Relaxed structures from a DFT study of these cases:
- an O vacancy with added 2 H near the interface of amorphous Al2O3 on bixbyite In2O3(001)
- an O vacancy near the interface of amorphous Al2O3 on bixbyite In2O3(001)

They can include metastable forms and reference structures, such as a clean host or a free molecule. Learned potentials proposed many of the starting structures, and made any amorphous part.

A periodic cell (Al44H2In48O137, charge +2), relaxed in r2SCAN:
231
Lattice="10.1571 0 0 0 10.1571 0 0 0 26.5713" pbc="T T T"
O 6.488 4.03 0.148
O 1.986 4.546 0.274
O 3.888 9.495 0.356
In 2.697 7.782 0.917
In 0.092 5.006 1.014
In 0.226 9.841 1.038
In 7.894 2.711 1.088
In 7.596 7.775 1.108
In 5.308 0.597 1.227
In 2.716 2.806 1.226
In 5.339 5.443 1.237
O 9.327 1.253 2.083
O 1.205 6.443 2.137
O 6.315 9.119 2.128
O 4.208 4.062 2.278
O 4.01 6.818 2.344
O 1.729 9.175 2.413
O 8.778 4.155 2.455
O 6.793 6.359 2.51
O 9.076 8.671 2.46
O 3.682 1.348 2.562
O 6.521 1.758 2.624
O 1.422 3.627 2.719
In 7.837 0.135 3.29
In 2.66 5.266 3.292
In 9.974 2.685 3.631
In 0.492 7.779 3.615
In 5.523 7.795 3.633
In 4.935 2.669 3.751
In 2.671 0.15 3.968
In 7.831 5.254 3.997
O 1.324 1.684 4.801
O 6.47 3.705 4.791
O 9.131 6.827 4.79
O 4.023 8.73 4.815
O 8.738 1.282 4.858
O 1.749 6.353 4.884
O 6.798 9.227 4.852
O 3.689 4.141 4.991
O 6.351 6.494 5.208
O 1.264 9.113 5.221
O 4.088 1.349 5.313
O 9.208 4.041 5.251
In 2.607 2.718 6.134
In 5.293 4.957 6.127
In 0.133 0.499 6.189
In 7.779 2.703 6.192
In 0.151 5.598 6.192
In 2.664 7.779 6.2
In 7.792 7.813 6.168
In 5.244 9.979 6.205
O 6.358 1.362 7.197
O 1.276 4.078 7.208
O 4.075 6.315 7.189
O 9.195 9.13 7.185
O 6.695 4.138 7.544
O 8.72 6.359 7.542
O 1.713 1.31 7.562
O 9.103 1.744 7.632
O 1.32 6.863 7.639
O 6.425 8.744 7.609
O 3.678 9.139 7.674
O 3.848 3.477 7.968
In 7.779 0.157 8.414
In 2.583 5.336 8.481
H 3.386 2.895 8.601
In 4.932 7.665 8.637
In 0.465 2.722 8.755
In 5.702 2.657 8.818
In 9.935 7.792 8.773
In 2.601 0.165 9.079
In 7.769 5.253 9.085
O 6.413 6.825 9.846
O 4.003 1.63 9.904
O 9.097 3.674 9.863
O 3.636 6.504 9.944
O 1.371 8.767 9.897
O 8.746 9.21 9.946
O 6.812 1.246 9.984
O 1.716 4.129 9.988
O 1.234 1.373 10.343
O 6.377 4.065 10.308
O 9.192 6.439 10.327
H 4.011 9.216 10.552
In 7.797 2.722 11.325
In 0.118 4.881 11.328
In 5.248 5.608 11.309
In 7.736 7.793 11.313
In 0.109 10.013 11.346
In 5.181 0.561 11.4
In 2.652 2.661 11.395
In 2.641 7.82 11.363
O 4.114 4.035 12.141
O 6.251 9.135 12.206
O 1.22 6.443 12.34
O 9.168 1.381 12.391
O 6.405 1.832 12.647
O 6.792 6.372 12.611
O 8.739 4.135 12.652
O 4.021 6.877 12.675
O 9.089 8.775 12.66
O 1.677 9.212 12.671
O 3.618 1.304 12.843
O 1.328 3.653 12.751
In 2.708 5.27 13.398
In 7.657 0.136 13.465
In 0.391 7.737 13.85
In 4.917 2.74 13.912
In 9.979 2.735 13.965
In 5.495 7.729 13.976
In 7.855 5.312 14.183
In 2.549 0.069 14.33
O 3.78 4.232 14.803
O 8.899 6.99 14.88
O 6.974 8.942 14.882
O 4.156 9.042 15.002
O 1.055 1.425 15.091
O 6.704 3.568 15.102
O 8.674 1.132 15.205
O 5.814 1.218 15.194
O 2.135 6.311 15.236
O 9.328 4.18 15.349
O 6.074 6.12 15.255
O 1.098 8.927 15.449
Al 7.247 2.001 15.809
Al 8.002 8.085 15.975
Al 4.781 0.132 16.104
Al 10.135 0.185 16.12
O 3.345 1.174 16.24
Al 6.046 4.739 16.302
Al 3.057 4.923 16.297
O 1.591 3.878 16.41
Al 1.921 2.105 16.749
Al 0.045 4.776 16.748
Al 1.687 7.294 16.697
O 9.134 9.073 16.94
O 4.625 4.085 17.114
O 0.117 6.511 17.199
O 7.484 4.871 17.408
O 7.059 7.589 17.361
O 0.638 1.088 17.546
O 7.3 2.065 17.564
O 2.864 6.123 17.639
O 5.587 9.895 17.587
O 1.472 8.511 18.026
O 9.776 3.938 18.338
Al 8.014 3.458 18.447
Al 7.602 6.318 18.421
Al 9.874 8.145 18.383
O 2.457 2.793 18.469
Al 4.18 3.209 18.576
Al 5.864 8.296 18.591
Al 6.514 0.815 18.729
O 4.148 8.004 18.978
Al 0.765 0.715 19.292
O 5.014 1.814 19.378
Al 1.109 3.595 19.383
Al 3.397 6.243 19.402
O 6.213 6.598 19.409
Al 2.605 8.725 19.363
O 8.913 6.957 19.459
O 6.829 9.409 19.607
O 9.752 9.543 19.621
O 6.935 3.922 19.732
O 4.299 4.579 19.66
O 2.467 0.279 19.769
O 7.726 1.46 20.031
O 0.315 2.2 20.19
O 1.902 4.862 20.307
O 2.114 7.321 20.295
Al 5.953 5.324 20.612
Al 8.245 9.846 20.667
Al 3.946 1.024 20.779
Al 6.506 2.577 20.926
O 4.303 6.279 21.22
Al 8.581 6.793 21.267
Al 3.694 4.258 21.432
O 3.115 2.489 21.519
Al 9.29 2.282 21.59
Al 1.675 6.179 21.646
O 5.553 1.234 21.736
O 7.32 5.69 21.75
O 5.459 3.956 21.799
O 7.913 8.383 21.803
O 3.755 9.508 21.778
O 9.181 0.549 22.025
O 10.067 6.128 22.014
O 7.779 2.962 22.111
Al 4.008 7.734 22.2
O 0.175 3.398 22.535
O 2.532 4.686 22.748
Al 1.858 2.865 22.834
O 2.416 7.365 22.864
O 1.509 0.984 22.952
Al 6.95 4.25 23.086
Al 2.953 0.009 23.207
Al 6.957 8.309 23.339
Al 0.024 0.085 23.397
Al 9.969 4.968 23.411
Al 5.747 1.201 23.479
O 5.234 7.752 23.5
O 0.131 8.58 23.955
O 6.915 10.034 23.981
O 4.126 0.937 24.133
O 6.185 2.741 24.173
O 8.445 4.682 24.178
O 6.132 5.399 24.181
O 7.962 7.393 24.438
Al 1.773 7.72 24.533
O 1.703 3.146 24.623
O 0.866 5.886 24.582
O 2.509 9.368 24.666
O 9.515 1.06 24.788
Al 4.85 6.391 24.887
Al 2.353 4.874 25.135
Al 7.508 5.814 25.249
Al 7.943 0.364 25.365
O 4.136 4.618 25.355
Al 9.467 7.785 25.384
O 3.154 6.841 25.452
Al 0.492 2.255 25.569
Al 5.29 3.292 25.575
Al 3.246 0.489 25.748
O 6.039 6.76 26.297
O 0.888 8.09 26.338
O 8.626 9.159 26.305
O 4.24 2.03 26.446
O 1.611 1.183 26.546
O 6.97 1.179 26.523
O 8.805 6.354 26.539
O 9.62 3.239 26.554

A periodic cell (Al44H2In48O137, charge +2), relaxed in r2SCAN:
231
Lattice="10.1571 0 0 0 10.1571 0 0 0 26.5713" pbc="T T T"
O 6.499 4.028 0.126
O 1.982 4.537 0.265
O 3.887 9.479 0.347
In 2.696 7.769 0.92
In 0.092 4.983 1.029
In 0.228 9.829 1.034
In 7.892 2.7 1.087
In 7.597 7.759 1.112
In 5.306 0.577 1.225
In 2.718 2.793 1.208
In 5.346 5.434 1.232
O 9.331 1.239 2.078
O 1.207 6.434 2.131
O 6.311 9.098 2.131
O 4.211 4.042 2.237
O 4.011 6.803 2.341
O 1.73 9.168 2.414
O 3.679 1.337 2.549
O 8.766 4.137 2.461
O 6.794 6.343 2.514
O 9.078 8.657 2.455
O 6.521 1.742 2.617
O 1.409 3.622 2.682
In 7.838 0.12 3.28
In 2.662 5.248 3.283
In 9.994 2.671 3.628
In 0.492 7.765 3.613
In 5.522 7.763 3.647
In 4.929 2.667 3.734
In 2.67 0.154 3.97
In 7.811 5.23 4.014
O 8.756 1.263 4.846
O 1.351 1.699 4.822
O 6.457 3.677 4.804
O 9.128 6.809 4.787
O 4.024 8.727 4.812
O 6.807 9.203 4.844
O 3.669 4.132 4.92
O 1.745 6.347 4.877
O 9.23 4.031 5.237
O 6.333 6.448 5.233
O 1.266 9.107 5.218
O 4.102 1.337 5.301
In 0.141 0.496 6.181
In 2.672 2.717 6.184
In 7.814 2.694 6.165
In 5.241 4.883 6.176
In 0.168 5.586 6.189
In 2.664 7.771 6.193
In 7.79 7.789 6.157
In 5.256 9.975 6.182
O 6.385 1.359 7.161
O 1.275 4.058 7.215
O 4.083 6.371 7.155
O 9.197 9.126 7.182
O 6.831 4.159 7.511
O 8.745 6.37 7.543
O 1.692 1.292 7.561
O 9.101 1.734 7.646
O 6.435 8.749 7.596
O 1.347 6.834 7.652
O 3.686 9.153 7.681
O 4.003 3.611 7.769
In 7.768 0.157 8.402
In 2.658 5.265 8.441
In 4.949 7.66 8.597
In 0.47 2.722 8.746
In 5.736 2.737 8.696
In 9.94 7.782 8.747
In 2.544 0.123 9.046
H 3.524 2.525 9.024
In 7.794 5.262 9.078
O 3.833 1.844 9.684
O 6.416 6.829 9.835
O 9.095 3.655 9.874
O 3.642 6.535 9.933
O 1.358 8.739 9.911
O 8.735 9.219 9.944
O 6.681 1.25 9.952
O 1.714 4.137 9.999
O 6.369 4.073 10.281
O 9.196 6.441 10.33
O 1.23 1.353 10.353
H 4.008 9.486 10.501
In 7.762 2.716 11.302
In 0.097 4.869 11.326
In 5.237 5.609 11.286
In 7.738 7.782 11.305
In 0.095 10.005 11.347
In 5.197 0.529 11.41
In 2.59 2.682 11.421
In 2.58 7.756 11.358
O 4.098 4.036 12.133
O 6.263 9.108 12.219
O 9.137 1.371 12.377
O 1.191 6.419 12.361
O 6.392 1.818 12.636
O 8.71 4.117 12.645
O 6.777 6.359 12.602
O 4.003 6.879 12.66
O 9.088 8.762 12.663
O 1.679 9.193 12.657
O 3.618 1.301 12.774
O 1.298 3.658 12.776
In 2.702 5.266 13.408
In 7.658 0.117 13.471
In 4.91 2.737 13.896
In 0.376 7.723 13.862
In 9.944 2.721 13.964
In 5.491 7.716 13.965
In 7.836 5.3 14.175
In 2.538 0.056 14.314
O 3.759 4.202 14.8
O 8.878 6.976 14.877
O 6.962 8.933 14.889
O 4.151 9.039 14.973
O 1.043 1.411 15.071
O 6.687 3.557 15.095
O 8.663 1.124 15.2
O 5.803 1.207 15.174
O 6.051 6.104 15.247
O 2.138 6.303 15.238
O 9.306 4.168 15.344
O 1.09 8.922 15.44
Al 7.231 1.991 15.803
Al 7.991 8.072 15.978
Al 4.775 0.118 16.088
Al 10.129 0.171 16.113
O 3.335 1.161 16.211
Al 6.037 4.729 16.303
Al 3.048 4.901 16.299
O 1.574 3.864 16.397
Al 1.913 2.093 16.735
Al 0.028 4.758 16.743
Al 1.682 7.266 16.708
O 9.127 9.061 16.933
O 4.616 4.07 17.109
O 0.105 6.493 17.188
O 7.476 4.856 17.404
O 7.05 7.57 17.358
O 0.635 1.074 17.534
O 7.282 2.053 17.554
O 2.848 6.096 17.641
O 5.575 9.878 17.574
O 1.464 8.493 18.022
O 9.764 3.919 18.33
Al 8.003 3.437 18.445
Al 7.596 6.302 18.421
Al 9.866 8.136 18.382
O 2.45 2.781 18.453
Al 4.173 3.194 18.575
Al 5.852 8.276 18.589
Al 6.5 0.799 18.722
O 4.136 7.982 18.968
Al 0.76 0.704 19.285
O 5.002 1.795 19.367
Al 1.102 3.584 19.372
Al 3.367 6.214 19.409
O 6.209 6.585 19.407
Al 2.599 8.711 19.361
O 8.909 6.945 19.453
O 6.818 9.396 19.598
O 9.743 9.535 19.611
O 6.924 3.909 19.725
O 4.292 4.561 19.659
O 2.461 0.266 19.758
O 7.717 1.449 20.015
O 0.311 2.189 20.18
O 1.893 4.866 20.277
O 2.102 7.314 20.297
Al 5.948 5.313 20.611
Al 8.236 9.835 20.662
Al 3.943 1.009 20.775
Al 6.506 2.565 20.923
O 4.295 6.263 21.216
Al 8.579 6.782 21.265
Al 3.701 4.24 21.433
O 3.113 2.476 21.51
Al 9.293 2.271 21.587
Al 1.67 6.166 21.647
O 5.553 1.22 21.727
O 7.318 5.676 21.743
O 5.459 3.942 21.796
O 7.908 8.371 21.797
O 3.749 9.495 21.767
O 9.177 0.537 22.015
O 10.063 6.114 22.01
O 7.78 2.95 22.101
Al 4.004 7.721 22.197
O 0.174 3.389 22.524
O 2.522 4.676 22.723
Al 1.854 2.853 22.828
O 1.504 0.972 22.941
O 2.413 7.353 22.861
Al 6.952 4.234 23.085
Al 2.946 10.152 23.199
Al 6.957 8.293 23.339
Al 0.018 0.072 23.393
Al 9.967 4.955 23.409
Al 5.746 1.185 23.474
O 5.233 7.738 23.492
O 0.126 8.568 23.95
O 6.914 10.02 23.977
O 4.122 0.923 24.119
O 6.185 2.726 24.163
O 8.444 4.665 24.174
O 6.133 5.386 24.174
O 7.962 7.372 24.434
Al 1.77 7.709 24.532
O 1.696 3.139 24.613
O 0.865 5.876 24.572
O 2.507 9.355 24.658
O 9.511 1.051 24.78
Al 4.848 6.374 24.882
Al 2.35 4.868 25.136
O 4.132 4.6 25.333
Al 7.505 5.792 25.254
Al 7.942 0.351 25.364
O 3.152 6.825 25.447
Al 9.464 7.769 25.383
Al 0.489 2.245 25.563
Al 5.292 3.28 25.567
Al 3.247 0.476 25.74
O 6.037 6.748 26.29
O 0.888 8.077 26.33
O 8.624 9.146 26.301
O 4.244 2.014 26.432
O 1.612 1.171 26.533
O 6.968 1.168 26.519
O 8.804 6.339 26.539
O 9.618 3.226 26.551

A periodic cell (Al44H2In48O137, charge +3, net moment 1 μB), relaxed in r2SCAN:
231
Lattice="10.1571 0 0 0 10.1571 0 0 0 26.5713" pbc="T T T"
O 6.502 4.047 0.123
O 1.99 4.561 0.268
O 3.886 9.498 0.342
In 2.696 7.787 0.893
In 0.088 5.024 0.972
In 0.222 9.841 1.01
In 7.895 2.722 1.062
In 7.585 7.779 1.083
In 5.307 0.602 1.202
In 2.716 2.809 1.202
In 5.329 5.443 1.208
O 9.326 1.255 2.058
O 1.194 6.444 2.12
O 6.31 9.125 2.108
O 4.212 4.063 2.262
O 4.002 6.819 2.322
O 8.787 4.163 2.433
O 9.067 8.672 2.441
O 1.722 9.173 2.392
O 3.686 1.347 2.546
O 6.786 6.361 2.49
O 6.524 1.766 2.602
O 1.44 3.618 2.708
In 7.834 0.141 3.248
In 2.654 5.269 3.249
In 9.977 2.691 3.586
In 0.483 7.781 3.584
In 5.517 7.798 3.594
In 4.938 2.668 3.72
In 2.666 0.145 3.934
In 7.845 5.267 3.963
O 8.725 1.292 4.827
O 1.316 1.678 4.765
O 6.48 3.713 4.76
O 9.135 6.832 4.781
O 4.023 8.727 4.789
O 6.804 9.242 4.828
O 1.746 6.332 4.864
O 3.691 4.137 4.975
O 9.226 4.046 5.233
O 6.351 6.519 5.188
O 1.259 9.104 5.202
O 4.083 1.355 5.304
In 0.101 0.499 6.124
In 2.594 2.724 6.082
In 7.79 2.714 6.147
In 5.303 4.968 6.062
In 7.796 7.832 6.134
In 5.252 9.983 6.149
In 0.159 5.599 6.176
In 2.662 7.746 6.151
O 6.354 1.373 7.195
O 1.311 4.082 7.215
O 4.067 6.244 7.193
O 9.194 9.146 7.183
O 1.662 1.335 7.504
O 6.719 4.189 7.504
O 8.714 6.371 7.528
O 9.087 1.766 7.621
O 1.319 6.865 7.641
O 6.419 8.773 7.594
O 3.658 9.074 7.633
O 3.852 3.379 8.13
In 7.786 0.18 8.407
In 2.578 5.334 8.507
H 3.287 2.75 8.602
In 4.958 7.608 8.562
In 0.448 2.751 8.735
In 9.892 7.775 8.749
In 5.795 2.748 8.758
In 2.352 0 8.892
H 4.795 0.422 9.056
In 7.77 5.284 9.079
O 4.174 0.864 9.664
O 6.407 6.832 9.845
O 9.091 3.694 9.862
O 1.318 8.701 9.946
O 6.794 1.311 9.994
O 1.691 4.145 10.032
O 3.625 6.576 9.957
O 8.738 9.239 9.95
O 1.323 1.368 10.305
O 6.372 4.092 10.315
O 9.172 6.459 10.337
In 7.808 2.752 11.335
In 5.225 5.623 11.316
In 7.72 7.805 11.315
In 0.071 4.906 11.352
In 2.544 7.737 11.415
In 0.104 10.032 11.359
In 5.261 0.634 11.527
In 2.532 2.7 11.493
O 4.081 4.018 12.123
O 6.212 9.128 12.206
O 9.186 1.402 12.389
O 1.156 6.438 12.407
O 6.761 6.393 12.622
O 6.457 1.881 12.716
O 8.709 4.156 12.67
O 3.988 6.864 12.694
O 9.073 8.79 12.668
O 1.682 9.229 12.661
O 3.621 1.322 12.784
O 1.272 3.693 12.814
In 7.685 0.133 13.5
In 2.673 5.282 13.452
In 0.347 7.752 13.901
In 4.914 2.767 13.954
In 9.935 2.751 14.014
In 5.467 7.725 14.003
In 7.819 5.326 14.205
In 2.521 0.074 14.351
O 3.737 4.213 14.817
O 8.857 7.001 14.902
O 6.953 8.949 14.889
O 4.14 9.06 14.993
O 1.037 1.445 15.097
O 6.68 3.58 15.127
O 8.655 1.149 15.216
O 5.792 1.224 15.2
O 6.031 6.114 15.269
O 2.147 6.332 15.27
O 9.292 4.2 15.371
O 1.065 8.967 15.442
Al 7.221 2.01 15.826
Al 7.976 8.101 16.002
Al 4.761 0.138 16.115
Al 10.12 0.198 16.141
O 3.324 1.183 16.227
Al 6.042 4.751 16.345
Al 3.047 4.912 16.331
O 1.563 3.888 16.412
Al 1.904 2.119 16.763
Al 0.015 4.776 16.776
Al 1.687 7.26 16.756
O 9.115 9.086 16.953
O 4.61 4.086 17.123
O 0.1 6.511 17.208
O 7.484 4.874 17.429
O 7.036 7.585 17.371
O 0.625 1.099 17.557
O 7.279 2.072 17.571
O 5.572 9.895 17.588
O 2.845 6.103 17.675
O 1.46 8.514 18.03
O 9.764 3.937 18.36
Al 7.592 6.323 18.442
Al 9.86 8.16 18.4
O 2.445 2.809 18.47
Al 8.005 3.447 18.477
Al 4.17 3.214 18.596
Al 5.846 8.296 18.608
Al 6.495 0.819 18.737
O 4.13 8.005 18.982
Al 0.754 0.727 19.308
O 4.995 1.811 19.375
Al 1.102 3.604 19.405
Al 3.386 6.244 19.434
O 6.198 6.604 19.42
Al 2.591 8.732 19.377
O 8.904 6.969 19.468
O 6.815 9.416 19.611
O 9.742 9.555 19.627
O 6.913 3.929 19.738
O 4.29 4.583 19.675
O 2.455 0.287 19.769
O 7.713 1.474 20.019
O 0.31 2.209 20.206
O 1.898 4.868 20.329
O 2.095 7.327 20.301
Al 5.944 5.329 20.624
Al 8.231 9.857 20.673
Al 3.939 1.029 20.782
Al 6.503 2.584 20.934
O 4.291 6.286 21.227
Al 8.574 6.803 21.278
O 3.11 2.495 21.522
Al 3.692 4.261 21.451
Al 9.295 2.292 21.612
O 5.55 1.237 21.732
Al 1.663 6.188 21.659
O 5.454 3.96 21.809
O 7.313 5.697 21.752
O 7.904 8.392 21.803
O 3.745 9.511 21.771
O 9.168 0.558 22.026
O 10.057 6.131 22.021
O 7.78 2.972 22.109
Al 4 7.743 22.204
O 0.178 3.406 22.553
Al 1.859 2.866 22.844
O 2.538 4.691 22.773
O 1.499 0.987 22.942
O 2.407 7.372 22.865
Al 6.944 4.253 23.087
Al 2.94 0.011 23.201
Al 6.948 8.314 23.338
Al 0.018 0.084 23.391
Al 9.956 4.973 23.418
Al 5.739 1.201 23.476
O 5.226 7.76 23.5
O 0.122 8.578 23.942
O 6.907 10.037 23.976
O 4.116 0.938 24.123
O 6.181 2.742 24.165
O 8.433 4.681 24.18
O 6.119 5.403 24.174
O 7.953 7.388 24.429
Al 1.762 7.726 24.53
O 1.718 3.138 24.631
O 0.856 5.886 24.586
O 2.494 9.375 24.661
O 9.515 1.06 24.782
Al 4.845 6.404 24.879
Al 2.357 4.877 25.121
Al 7.493 5.811 25.246
Al 7.94 0.368 25.353
O 4.14 4.63 25.376
O 3.148 6.848 25.44
Al 9.457 7.783 25.368
Al 0.493 2.252 25.559
Al 5.292 3.3 25.565
Al 3.24 0.493 25.737
O 6.034 6.774 26.287
O 0.878 8.088 26.325
O 8.619 9.161 26.29
O 4.242 2.035 26.434
O 1.61 1.182 26.542
O 6.97 1.186 26.511
O 9.625 3.244 26.538
O 8.796 6.357 26.528

A periodic cell (Al44H2In48O137, charge +2), relaxed in r2SCAN:
231
Lattice="10.1571 0 0 0 10.1571 0 0 0 26.5713" pbc="T T T"
O 6.491 4.046 0.129
O 1.983 4.553 0.266
O 3.884 9.501 0.347
In 2.692 7.789 0.907
In 0.09 5.016 1
In 0.221 9.844 1.023
In 7.89 2.722 1.074
In 7.59 7.781 1.094
In 5.302 0.607 1.216
In 2.714 2.812 1.215
In 5.335 5.449 1.226
O 9.323 1.26 2.062
O 1.199 6.451 2.127
O 6.313 9.129 2.108
O 4.207 4.067 2.266
O 4.006 6.823 2.328
O 8.775 4.166 2.442
O 9.071 8.676 2.445
O 1.724 9.182 2.397
O 6.791 6.367 2.495
O 3.681 1.357 2.551
O 6.518 1.771 2.611
O 1.422 3.636 2.704
In 7.834 0.144 3.265
In 2.657 5.276 3.274
In 9.973 2.696 3.607
In 0.487 7.788 3.604
In 5.521 7.806 3.611
In 4.934 2.679 3.741
In 2.665 0.156 3.952
In 7.836 5.271 3.985
O 8.733 1.296 4.83
O 1.319 1.693 4.778
O 6.467 3.726 4.776
O 9.13 6.84 4.787
O 4.02 8.74 4.782
O 6.8 9.242 4.83
O 1.746 6.353 4.871
O 3.686 4.156 4.98
O 9.222 4.055 5.234
O 6.351 6.516 5.187
O 1.26 9.117 5.207
O 4.077 1.365 5.303
In 2.594 2.735 6.108
In 5.289 4.989 6.106
In 0.112 0.507 6.155
In 7.788 2.718 6.159
In 0.156 5.61 6.191
In 2.673 7.766 6.177
In 7.785 7.831 6.159
In 5.245 9.99 6.168
O 6.36 1.385 7.168
O 1.293 4.089 7.217
O 4.083 6.317 7.207
O 9.191 9.147 7.182
O 1.668 1.331 7.532
O 6.733 4.195 7.506
O 8.719 6.373 7.535
O 9.092 1.767 7.618
O 1.322 6.87 7.642
O 6.412 8.771 7.593
O 3.654 9.133 7.622
O 3.872 3.487 8.017
In 7.778 0.174 8.412
H 3.372 2.829 8.525
In 2.586 5.343 8.51
In 4.921 7.695 8.661
In 0.45 2.745 8.752
In 5.793 2.748 8.761
In 9.902 7.781 8.764
In 2.411 0.04 8.973
H 4.74 0.606 9.031
In 7.775 5.277 9.092
O 4.172 1.234 9.518
O 6.416 6.824 9.845
O 9.089 3.681 9.876
O 1.298 8.72 9.938
O 6.804 1.281 9.967
O 1.7 4.114 10.021
O 3.633 6.506 9.971
O 8.724 9.218 9.951
O 1.297 1.367 10.34
O 6.375 4.08 10.313
O 9.181 6.443 10.336
In 7.774 2.707 11.332
In 5.231 5.608 11.309
In 7.727 7.78 11.32
In 0.089 4.906 11.354
In 2.688 7.876 11.396
In 0.088 10.01 11.361
In 5.13 0.447 11.467
In 2.528 2.685 11.502
O 4.081 4.001 12.111
O 1.225 6.468 12.341
O 6.26 9.076 12.262
O 9.165 1.381 12.399
O 6.37 1.783 12.638
O 6.784 6.345 12.617
O 8.709 4.119 12.664
O 4.029 6.857 12.706
O 9.072 8.77 12.673
O 1.648 9.233 12.697
O 3.572 1.319 12.824
O 1.272 3.7 12.821
In 2.694 5.298 13.413
In 7.656 0.12 13.484
In 4.91 2.744 13.9
In 0.378 7.737 13.858
In 9.932 2.732 14.001
In 5.495 7.719 14.002
In 7.84 5.313 14.193
In 2.524 0.066 14.358
O 3.766 4.231 14.797
O 8.884 6.993 14.892
O 6.958 8.951 14.92
O 4.142 9.042 15.006
O 1.031 1.426 15.11
O 6.688 3.562 15.103
O 8.653 1.134 15.216
O 5.783 1.223 15.2
O 6.065 6.116 15.276
O 2.123 6.313 15.25
O 9.303 4.187 15.372
O 1.081 8.921 15.47
Al 7.219 1.995 15.818
Al 7.994 8.083 15.995
Al 4.764 0.127 16.113
Al 10.121 0.182 16.14
O 3.321 1.162 16.253
Al 6.035 4.731 16.313
Al 3.045 4.92 16.3
O 1.577 3.878 16.417
Al 1.674 7.296 16.709
Al 1.903 2.105 16.761
Al 0.034 4.778 16.763
O 9.121 9.074 16.96
O 4.608 4.077 17.114
O 0.104 6.512 17.212
O 7.47 4.864 17.419
O 7.05 7.585 17.376
O 0.621 1.089 17.562
O 7.28 2.064 17.569
O 2.85 6.119 17.646
O 5.572 9.89 17.595
O 1.461 8.511 18.039
O 9.764 3.935 18.35
Al 7.59 6.312 18.433
Al 9.865 8.141 18.398
O 2.444 2.792 18.476
Al 8.002 3.451 18.456
Al 4.166 3.207 18.581
Al 5.853 8.292 18.602
Al 6.499 0.812 18.735
O 4.136 8 18.987
Al 0.754 0.712 19.305
O 5.001 1.813 19.38
Al 1.097 3.594 19.392
Al 3.38 6.237 19.408
O 6.203 6.598 19.42
Al 2.596 8.725 19.373
O 8.902 6.953 19.468
O 6.814 9.409 19.615
O 9.742 9.54 19.634
O 6.923 3.921 19.737
O 4.288 4.578 19.663
O 2.457 0.279 19.775
O 7.716 1.462 20.03
O 0.307 2.199 20.2
O 1.893 4.865 20.31
O 2.102 7.321 20.302
Al 5.942 5.322 20.617
Al 8.233 9.846 20.673
Al 3.937 1.025 20.78
Al 6.497 2.577 20.929
O 4.29 6.273 21.227
Al 8.571 6.793 21.274
Al 3.687 4.26 21.437
O 3.107 2.491 21.52
Al 9.282 2.283 21.597
O 5.545 1.232 21.735
Al 1.664 6.18 21.653
O 5.449 3.953 21.802
O 7.311 5.687 21.753
O 7.903 8.382 21.806
O 3.746 9.506 21.776
O 9.167 0.55 22.029
O 10.057 6.126 22.018
O 7.77 2.962 22.112
Al 3.997 7.734 22.199
O 0.167 3.399 22.54
Al 1.849 2.864 22.834
O 2.522 4.688 22.752
O 1.5 0.983 22.944
O 2.406 7.366 22.867
Al 6.942 4.25 23.085
Al 2.942 0.007 23.203
Al 6.947 8.309 23.34
Al 0.016 0.084 23.395
Al 9.957 4.967 23.414
Al 5.737 1.2 23.478
O 5.224 7.753 23.497
O 0.121 8.579 23.947
O 6.905 10.034 23.979
O 4.116 0.937 24.127
O 6.177 2.741 24.168
O 8.434 4.679 24.179
O 6.121 5.399 24.176
O 7.952 7.388 24.433
Al 1.763 7.724 24.534
O 1.702 3.143 24.621
O 0.855 5.885 24.581
O 2.495 9.373 24.664
O 9.511 1.062 24.785
Al 4.841 6.395 24.881
Al 2.347 4.875 25.125
O 4.129 4.623 25.35
Al 7.494 5.809 25.25
Al 7.937 0.369 25.359
O 3.147 6.846 25.447
Al 9.457 7.783 25.374
Al 0.488 2.257 25.564
Al 5.285 3.3 25.566
Al 3.238 0.495 25.742
O 6.031 6.767 26.288
O 0.879 8.088 26.327
O 8.619 9.161 26.293
O 4.236 2.038 26.436
O 1.607 1.186 26.541
O 6.966 1.188 26.515
O 9.618 3.247 26.543
O 8.797 6.356 26.532
